Relaxed structures from a DFT study of these cases:
- rock-salt MgO with 5 Be for Mg in 16 formula units; one quasi-random cell, stress-free
- wurtzite MgO with 5 Be for Mg in 16 formula units; one quasi-random cell, stress-free
- wurtzite BeO; stress-free

They can include metastable forms, forms that only their symmetry keeps from distorting, and reference structures, such as a clean host or a free molecule. Many lattices were held, and may come from another functional. Learned potentials proposed many of the starting structures, and made any amorphous part.

A crystal, started in the rock salt structure (5 Be, 11 Mg and 16 O atoms), loosely relaxed in PBEsol with the lattice free:
32
Lattice="4.1226 4.1159 4.1017 4.2516 4.2712 -4.3865 -3.9902 4.1384 -4.2571" pbc="T T T"
O 0.395 8.473 -6.559
Be 1.817 7.909 -6.158
O 2.269 8.338 -4.686
O 0.151 6.255 -4.586
Mg 4.37 12.481 -4.507
O 2.262 4.298 -4.377
Mg 2.333 10.396 -4.422
Mg 0.182 4.258 -4.255
Mg 2.214 6.323 -4.337
Mg 0.185 8.284 -4.334
Be -2.142 5.825 -3.942
O -1.763 6.223 -2.413
O 4.373 8.512 -2.353
O 2.413 10.477 -2.449
Mg 4.33 6.413 -2.256
O 2.305 6.47 -2.293
O 0.321 8.404 -2.293
O 0.239 4.298 -2.23
Mg 2.286 4.257 -2.167
O -1.838 2.233 -2.141
Mg 0.239 2.2 -2.133
Be 1.781 7.927 -1.957
Be -0.299 5.745 -1.941
Be 3.748 9.926 -1.907
O 0.077 6.2 -0.456
O 2.183 8.39 -0.407
O 4.3 6.339 -0.191
O 2.194 4.324 -0.105
Mg 2.194 6.295 -0.093
O 0.276 2.088 0.018
Mg 0.149 4.164 -0.032
Mg 2.196 4.224 1.959

A crystal, started in the rock salt structure (5 Be, 11 Mg and 16 O atoms), loosely relaxed in PBEsol with the lattice free:
32
Lattice="4.2875 4.0639 4.3149 4.2781 4.0837 -4.3252 -4.1536 3.949 -4.3346" pbc="T T T"
O 2.069 9.868 -6.665
O -0.02 7.826 -6.543
O 2.334 8.096 -4.741
O -1.988 4.314 -4.572
Mg 2.255 6.075 -4.529
Mg 0.053 7.915 -4.498
Mg 0.079 4.139 -4.267
O 4.305 6.034 -4.294
Mg 4.342 8.104 -4.292
O 0.366 6.072 -4.051
O 4.503 10.113 -4.13
Be 0.707 6.485 -2.582
Be 4.87 10.476 -2.601
O -0.05 3.936 -2.203
Mg 4.161 5.999 -2.167
O 0.022 7.858 -2.2
Mg 2.076 3.881 -2.143
O 2.119 5.952 -2.113
O 4.202 8.107 -2.139
Be -1.536 4.391 -1.908
Be 2.772 8.705 -1.763
O 4.22 6.017 -0.076
Mg 2.221 6.161 -0.108
O 6.436 8.055 -0.128
O 2.085 3.658 -0.013
Mg 6.38 6.07 -0.011
Be 1.751 1.938 0.329
O 6.256 5.965 1.941
O 2.12 5.968 2.009
Mg 4.267 5.955 2.038
Mg 2.116 3.897 2.081
Mg 4.236 4.025 4.187

A crystal, started in the rock salt structure (5 Be, 11 Mg and 16 O atoms), relaxed in PBEsol with the lattice free:
32
Lattice="4.0463 4.2201 4.2286 4.1216 4.3089 -4.393 -3.915 4.1779 -4.3175" pbc="T T T"
O 0.409 8.561 -6.701
Be 1.813 7.953 -6.324
O 2.204 8.357 -4.819
O -0.133 6.269 -4.678
Mg 2.08 6.343 -4.47
Mg 2.296 10.585 -4.539
Mg -3.774 4.23 -4.356
Mg 0.25 8.461 -4.44
O 2.379 10.685 -2.585
O -1.663 6.433 -2.451
O 2.226 6.396 -2.473
O 0.182 4.301 -2.351
Mg 4.278 6.452 -2.368
O 0.354 8.507 -2.392
O 4.244 8.611 -2.382
Mg 2.246 4.287 -2.347
O -1.81 2.169 -2.237
Mg 0.284 2.164 -2.204
Be -0.262 5.778 -2.017
Be 1.712 7.813 -1.989
Be 3.562 9.984 -1.943
O 0.124 6.195 -0.527
O 2.151 8.181 -0.528
O 6.257 8.562 -0.276
O 4.21 6.356 -0.243
Mg 4.078 8.42 -0.15
O 0.42 2.162 -0.092
Mg 0.086 4.18 -0.076
O 2.165 4.195 -0.102
Mg 2.125 6.259 -0.083
Be 2.166 2.488 0.214
Mg 2.188 4.316 2.059

A crystal, started in the rock salt structure (5 Be, 11 Mg and 16 O atoms), relaxed in r2SCAN+rVV10 with the lattice free:
32
Lattice="4.0309 4.1918 4.1976 4.1107 4.2828 -4.3681 -3.902 4.1546 -4.2887" pbc="T T T"
O 0.403 8.506 -6.66
Be 1.794 7.898 -6.285
O 2.198 8.313 -4.792
O -0.12 6.237 -4.649
Mg 2.287 10.518 -4.514
Mg 2.101 6.309 -4.442
Mg 0.249 8.406 -4.416
Mg -3.765 4.199 -4.331
O 2.369 10.614 -2.568
O 2.225 6.36 -2.451
O -1.664 6.39 -2.434
Mg 4.265 6.412 -2.358
O 0.349 8.453 -2.378
O 4.234 8.558 -2.373
O 0.188 4.276 -2.337
Mg 2.239 4.262 -2.337
Mg 0.281 2.153 -2.198
Be -0.271 5.736 -1.999
Be 1.703 7.769 -1.975
Be 3.553 9.925 -1.938
O 0.122 6.161 -0.52
O 2.144 8.14 -0.523
O 6.237 8.506 -0.28
O 4.196 6.316 -0.243
Mg 4.072 8.372 -0.159
O 0.392 2.146 -0.094
Mg 0.088 4.156 -0.079
O 2.157 4.168 -0.106
Mg 2.122 6.223 -0.094
Be 2.166 2.47 0.212
Mg 2.178 4.291 2.041
O 2.226 6.349 1.971

A crystal, started in the rock salt structure (5 Be, 11 Mg and 16 O atoms), relaxed in LDA with the lattice free:
32
Lattice="4.0091 4.1554 4.1595 4.0823 4.2418 -4.3188 -3.8905 4.1237 -4.2458" pbc="T T T"
O 0.384 8.429 -6.581
Be 1.794 7.85 -6.229
O 2.178 8.25 -4.732
O -0.124 6.189 -4.589
Mg 2.257 10.416 -4.468
Mg 2.081 6.255 -4.395
Mg 0.23 8.322 -4.375
O 2.337 10.518 -2.527
O -1.668 6.333 -2.407
O 2.199 6.304 -2.411
O 0.175 4.241 -2.3
Mg 2.218 4.22 -2.304
Mg 4.233 6.352 -2.327
O 0.332 8.376 -2.347
O 4.199 8.478 -2.34
O -1.8 2.141 -2.203
Mg 0.269 2.13 -2.178
Be -0.256 5.717 -1.992
Be 1.703 7.728 -1.958
Be 3.534 9.845 -1.91
O 0.117 6.125 -0.508
O 2.129 8.091 -0.504
O 6.189 8.426 -0.265
O 4.163 6.257 -0.231
O 0.384 2.123 -0.09
Mg 0.082 4.126 -0.085
O 2.135 4.125 -0.107
Mg 2.106 6.172 -0.097
Mg 0.247 8.306 -0.13
Mg 4.049 8.299 -0.147
Be 2.135 2.433 0.202
Mg 2.161 4.25 2.019

A crystal, started in the wurtzite structure (5 Be, 11 Mg and 16 O atoms), loosely relaxed in PBEsol with the lattice free:
32
Lattice="6.4319 0.0523 -0.0119 0.0358 5.2576 4.6646 -0.0549 -5.4176 4.8396" pbc="T T T"
O 1.818 -0.808 1.891
O 3.218 1.543 1.901
O 4.612 -0.818 2.085
O 0.361 1.636 2.122
Mg 0.05 -1.752 2.172
Be 3.168 -1.783 2.371
Be 1.775 0.839 2.447
Be 4.299 0.661 2.613
O 3.192 -1.966 3.999
O 1.9 0.916 4.123
O 4.599 0.995 4.136
O 0.038 -1.929 4.168
O 1.626 -4.781 4.313
O 4.83 -4.503 4.256
O 3.063 3.449 4.297
Mg 0.073 1.671 4.375
O 0.191 3.667 4.442
Mg 1.662 -0.967 4.564
Mg 4.788 -1.001 4.575
Be 3.149 1.833 4.739
Mg 3.175 -3.729 4.797
Be 1.723 4.378 4.808
Mg 4.759 4.383 4.756
Mg 0.043 -3.779 4.957
O 0.026 1.612 6.369
O 3.216 1.919 6.397
O 1.692 -1.022 6.484
O 4.808 -1.072 6.576
Mg 1.661 0.829 7.007
Mg 4.82 0.878 6.961
Mg 3.188 -1.966 7.201
Mg 0.104 -1.815 7.222

A crystal, started in the wurtzite structure (5 Be, 11 Mg and 16 O atoms), relaxed in PBEsol with the lattice free:
32
Lattice="6.429 -0.023 0.0086 -0.0132 5.2446 4.6665 0.0268 -5.4082 4.8456" pbc="T T T"
O 1.88 -0.819 1.874
O 3.295 1.531 1.897
O 4.677 -0.831 2.128
O 6.137 1.63 2.137
Mg 0.089 -1.725 2.175
Be 3.229 -1.803 2.381
Be 2.183 0.613 2.52
Be 4.716 0.88 2.529
O 3.17 -1.974 4
O 1.889 0.893 4.056
O 4.856 -4.565 4.191
O 0.031 -1.899 4.168
O 4.585 1.018 4.199
O 3.009 3.44 4.292
O 1.654 -4.73 4.375
Mg 0.075 1.702 4.368
O 0.145 3.691 4.426
Mg 4.772 -0.978 4.491
Mg 1.651 -0.984 4.621
Be 3.167 1.819 4.731
Mg 3.255 -3.734 4.799
Mg 4.706 4.339 4.806
Be 1.667 4.377 4.779
Mg 6.448 -3.768 4.964
O 0.07 1.631 6.361
O 3.193 1.903 6.394
O 1.635 -1.062 6.539
O 4.75 -1.053 6.495
Mg 4.81 0.859 6.896
Mg 1.653 0.816 7.066
Mg 3.194 -1.965 7.201
Mg 6.399 -1.806 7.211

A crystal, started in the wurtzite structure (5 Be, 11 Mg and 16 O atoms), loosely relaxed in r2SCAN+rVV10 with the lattice free:
32
Lattice="6.4031 -0.0227 0.0097 -0.0121 5.2355 4.6443 0.0273 -5.3894 4.812" pbc="T T T"
O 1.867 -0.813 1.872
O 3.277 1.531 1.887
O 4.663 -0.83 2.112
O 6.116 1.632 2.122
Mg 0.086 -1.721 2.158
Be 3.217 -1.801 2.376
Be 2.173 0.614 2.508
Be 4.703 0.883 2.514
O 3.161 -1.961 3.988
O 1.876 0.895 4.037
O 0.033 -1.889 4.143
O 4.835 -4.544 4.164
O 4.573 1.013 4.181
O 1.646 -4.709 4.343
Mg 0.074 1.703 4.344
O 3.004 3.438 4.266
O 0.141 3.682 4.398
Mg 4.758 -0.971 4.465
Mg 1.643 -0.975 4.591
Be 3.155 1.821 4.711
Mg 3.24 -3.718 4.764
Mg 4.692 4.336 4.776
Be 1.66 4.374 4.751
Mg 6.422 -3.748 4.926
O 0.07 1.633 6.329
O 3.18 1.9 6.368
O 1.63 -1.052 6.5
O 4.735 -1.044 6.461
Mg 4.793 0.858 6.855
Mg 1.644 0.815 7.023
Mg 3.183 -1.954 7.15
Mg 6.377 -1.799 7.164

A crystal, started in the wurtzite structure (5 Be, 11 Mg and 16 O atoms), loosely relaxed in LDA with the lattice free:
32
Lattice="6.3662 -0.0207 0.0076 -0.0121 5.1937 4.6085 0.0241 -5.3566 4.7864" pbc="T T T"
O 1.86 -0.81 1.853
O 3.265 1.516 1.873
Mg 0.086 -1.71 2.138
O 4.63 -0.82 2.105
O 6.086 1.612 2.117
Be 3.194 -1.782 2.353
Be 2.149 0.615 2.484
Be 4.669 0.869 2.498
O 3.138 -1.952 3.955
O 1.87 0.889 4.008
O 4.809 -4.52 4.137
O 0.03 -1.884 4.113
O 4.539 1.009 4.152
O 2.98 3.408 4.239
O 1.636 -4.686 4.324
Mg 0.072 1.683 4.308
Mg 4.727 -0.968 4.43
O 0.143 3.654 4.379
Mg 1.632 -0.97 4.56
Mg 3.222 -3.695 4.735
Be 3.133 1.802 4.674
Be 1.653 4.334 4.724
Mg 4.66 4.299 4.743
Mg 0.019 -3.707 4.895
O 0.069 1.612 6.279
O 3.159 1.887 6.319
O 4.706 -1.046 6.414
O 1.619 -1.051 6.46
Mg 4.761 0.849 6.803
Mg 1.636 0.808 6.979
Mg 3.163 -1.947 7.108
Mg 6.339 -1.787 7.127
